Relaxed crystal structures

Li5Cu5Zn6Ga4 (I-4), relaxed in r2SCAN:
{"group": "I-4", "cell": {"a": 9.397, "c": 5.855}, "sites": [["Zn", "2a", 0, 0, 0], ["Ga", "8g", 0.4003, 0.2001, -0.0006], ["Zn", "2b", 0, 0, 0.5], ["Zn", "8g", 0.4005, 0.2018, 0.5012], ["Cu", "2c", 0, 0.5, 0.25], ["Cu", "8g", 0.201, 0.1002, 0.2514], ["Li", "2d", 0, 0.5, 0.75], ["Li", "8g", 0.1984, 0.0997, 0.7511]]}

Mg5Pt5Zn6Al4 (I-4), relaxed in r2SCAN:
{"group": "I-4", "cell": {"a": 10.002, "c": 5.982}, "sites": [["Zn", "2a", 0, 0, 0], ["Al", "8g", 0.4005, 0.2008, -0.0036], ["Zn", "2b", 0, 0, 0.5], ["Zn", "8g", 0.3988, 0.1986, 0.5084], ["Pt", "2c", 0, 0.5, 0.25], ["Pt", "8g", 0.2063, 0.1006, 0.2563], ["Mg", "2d", 0, 0.5, 0.75], ["Mg", "8g", 0.1919, 0.0992, 0.7601]]}

Li5Au5Zn6Al4 (I4), relaxed in r2SCAN:
{"group": "I4", "cell": {"a": 9.819, "c": 6.064}, "sites": [["Au", "2a", 0, 0, 0.012], ["Au", "8c", 0.3998, 0.2035, 0.9932], ["Li", "2a", 0, 0, 0.5195], ["Li", "8c", 0.4028, 0.1945, 0.492], ["Al", "8c", 0.201, 0.1009, 0.2458], ["Zn", "8c", 0.2, 0.0999, 0.7509], ["Zn", "4b", 0, 0.5, 0.2432]]}

Li5Au5Zn6In4 (I-4), relaxed in r2SCAN:
{"group": "I-4", "cell": {"a": 10.164, "c": 6.299}, "sites": [["Zn", "2a", 0, 0, 0], ["In", "8g", 0.3974, 0.2036, -0.001], ["Zn", "2b", 0, 0, 0.5], ["Zn", "8g", 0.3926, 0.1974, 0.5008], ["Au", "2c", 0, 0.5, 0.25], ["Au", "8g", 0.1928, 0.0919, 0.2355], ["Li", "2d", 0, 0.5, 0.75], ["Li", "8g", 0.1887, 0.0905, 0.7686]]}
